Relaxed structures: Fm-3m Au(111) on P-3m1 Mg3Nb6O11(0001)

8 cells of Au(111) on 2 of Mg3Nb6O11(0001), with [10-1] along [2-1-10]; the film is strained by +3.7% and +3.7% in the plane and −4.8% along its normal. The learned potential PET-MAD placed the film on the substrate, for up to three pairs of terminations. DFT then relaxed up to 6 Å on each side of the interface, with the rest of the substrate held and the rest of the film rigid, and the same atoms of each slab alone.

The interface (Au40Mg18Nb36O66), relaxed in r2SCAN+rVV10:
160
Lattice="-3.0156 5.2232 0 -9.0469 -5.2232 0 0 0 48" pbc="T T F"
Mg -12.016 0.022 7.33
Mg -9.067 -1.753 8.203
Mg -2.986 -1.723 8.294
O -1.354 -0.783 8.547
O -9.043 -3.623 8.587
O -10.672 -0.798 8.589
O -7.508 -0.852 8.714
O -4.574 -0.831 8.696
O -6.021 1.678 8.696
O -6.053 -3.491 8.884
O -2.987 1.759 8.895
Nb -6.027 -1.61 9.873
Nb -7.424 0.807 9.868
Nb -4.634 0.807 9.877
Nb -1.395 0.807 9.942
Nb -3.012 3.61 9.944
Nb -7.636 -4.408 9.953
O -10.53 -2.596 11.051
O -7.555 -2.606 11.067
O -4.519 -2.609 11.067
O -9.052 -0.014 11.067
O -3.011 -0.018 11.055
O -4.536 2.626 11.055
Nb -9.042 -3.614 12.216
Nb -10.667 -0.803 12.216
Nb -7.417 -0.801 12.203
Nb -4.642 -0.808 12.201
Nb -6.032 1.604 12.202
Nb -4.411 4.417 12.214
O -9.047 -1.741 13.397
O -3.016 -1.741 13.397
O -7.634 -4.408 13.506
O -6.031 -1.631 13.506
O -7.444 0.816 13.506
O -4.619 0.816 13.506
O -1.413 0.816 13.506
O -3.016 3.592 13.506
Mg -6.031 -3.482 14.223
Mg -3.016 1.741 14.223
Mg -6.031 0 14.79
Mg 0 0 14.79
Mg -9.047 -1.741 15.357
Mg -3.016 -1.741 15.357
O -9.047 -3.592 16.074
O -10.65 -0.815 16.074
O -7.444 -0.815 16.074
O -4.619 -0.815 16.074
O -1.412 -0.816 16.074
O -6.031 1.631 16.074
O -6.031 -3.482 16.183
O -3.016 1.741 16.183
Nb -7.649 -4.416 17.371
Nb -6.031 -1.614 17.371
Nb -7.429 0.807 17.371
Nb -4.634 0.807 17.371
Nb -1.397 0.807 17.371
Nb -3.016 3.61 17.371
O -7.539 -2.612 18.513
O -4.523 -2.612 18.513
O -9.047 0 18.513
O -3.016 0 18.513
O -4.523 2.612 18.513
O -1.508 2.612 18.513
Nb -9.047 -3.609 19.654
Nb -10.665 -0.807 19.654
Nb -7.429 -0.807 19.654
Nb -4.634 -0.807 19.654
Nb -1.397 -0.807 19.654
Nb -6.031 1.614 19.654
O -9.047 -1.741 20.842
O -3.016 -1.741 20.842
O -7.634 -4.408 20.951
O -6.031 -1.631 20.951
O -7.444 0.816 20.951
O -4.619 0.816 20.951
O -1.413 0.816 20.951
O -3.016 3.592 20.951
Mg -6.031 -3.482 21.668
Mg -3.016 1.741 21.668
Mg -6.031 0 22.235
Mg 0 0 22.235
Mg -9.047 -1.741 22.802
Mg -3.016 -1.741 22.802
O -9.047 -3.592 23.52
O -10.65 -0.815 23.52
O -7.444 -0.815 23.52
O -4.619 -0.815 23.52
O -1.412 -0.816 23.52
O -6.031 1.631 23.52
O -6.031 -3.482 23.628
O -3.016 1.741 23.628
Nb -7.654 -4.419 24.826
Nb -6.037 -1.62 24.809
Nb -7.437 0.805 24.809
Nb -4.622 0.813 24.811
Nb -1.393 0.809 24.83
Nb -3.012 3.612 24.83
O -10.545 -2.606 25.924
O -7.542 -2.606 25.919
O -4.531 -2.616 25.928
O -9.043 -0.006 25.919
O -3.023 -0.009 25.922
O -4.535 2.609 25.922
Nb -7.458 -0.824 27.079
Nb -4.617 -0.817 27.082
Nb -6.032 1.633 27.082
Nb -9.051 -3.604 27.179
Nb -10.662 -0.815 27.179
Nb -1.413 -0.817 27.191
O -9.047 -1.742 28.144
O -3.029 -1.749 28.127
O -10.544 0.876 28.26
O -1.516 0.859 28.268
O -3.029 3.48 28.267
O -6.032 -1.625 28.359
O -7.439 0.811 28.36
O -4.645 0.8 28.371
Mg -6.013 -3.472 29.155
Mg -3.041 1.726 29.159
Mg -6.048 -0.011 29.638
Au -9.091 -1.773 31.48
Au -10.639 0.816 31.499
Au -1.514 0.851 31.516
Au -6.069 3.453 31.52
Au -3.03 3.476 31.516
Au -6.124 -1.87 31.607
Au -7.696 0.845 31.608
Au -4.418 0.924 31.612
Au -9.076 -3.506 33.813
Au -10.584 -0.894 33.813
Au -7.584 -0.903 33.847
Au -4.558 -0.901 33.822
Au -6.069 1.716 33.822
Au -4.561 4.324 33.814
Au -9.12 1.693 33.894
Au -3.001 1.743 33.873
Au -7.584 -2.644 36.079
Au -9.092 -0.033 36.079
Au -6.076 -0.033 36.079
Au -3.061 -0.033 36.079
Au -7.584 2.579 36.079
Au -4.568 2.579 36.079
Au -1.553 2.579 36.079
Au -3.061 5.191 36.079
Au -9.091 -1.775 38.334
Au -6.075 -1.775 38.334
Au -10.599 0.837 38.334
Au -7.583 0.837 38.334
Au -4.567 0.837 38.334
Au -1.552 0.837 38.334
Au -6.075 3.448 38.334
Au -3.06 3.449 38.334
Au -9.088 -3.513 40.63
Au -10.596 -0.901 40.63
Au -7.581 -0.901 40.63
Au -4.565 -0.901 40.63
Au -9.088 1.71 40.63
Au -6.073 1.71 40.63
Au -3.057 1.71 40.63
Au -4.565 4.322 40.63

The strained slab of Fm-3m Au(111) alone (Au40), relaxed in r2SCAN+rVV10:
40
Lattice="-3.0156 5.2232 0 -9.0469 -5.2232 0 0 0 22.4" pbc="T T F"
Au -9.059 -1.757 6.686
Au -6.043 -1.757 6.686
Au -10.566 0.855 6.686
Au -7.551 0.855 6.686
Au -4.535 0.855 6.686
Au -1.52 0.855 6.686
Au -6.043 3.466 6.686
Au -3.027 3.466 6.686
Au -9.062 -3.5 8.951
Au -10.57 -0.888 8.951
Au -7.554 -0.888 8.951
Au -4.538 -0.888 8.951
Au -9.062 1.724 8.951
Au -6.046 1.724 8.951
Au -3.03 1.724 8.951
Au -4.538 4.335 8.951
Au -7.567 -2.636 11.198
Au -9.075 -0.025 11.198
Au -6.059 -0.025 11.198
Au -3.043 -0.025 11.198
Au -7.567 2.587 11.198
Au -4.551 2.587 11.198
Au -1.536 2.587 11.198
Au -3.043 5.199 11.198
Au -9.074 -1.767 13.452
Au -6.058 -1.767 13.452
Au -10.581 0.845 13.452
Au -7.566 0.845 13.452
Au -4.55 0.845 13.452
Au -1.535 0.845 13.452
Au -6.058 3.457 13.452
Au -3.042 3.457 13.452
Au -9.071 -3.505 15.749
Au -10.579 -0.893 15.749
Au -7.564 -0.893 15.749
Au -4.548 -0.893 15.749
Au -9.071 1.718 15.749
Au -6.056 1.718 15.749
Au -3.04 1.718 15.749
Au -4.548 4.33 15.749
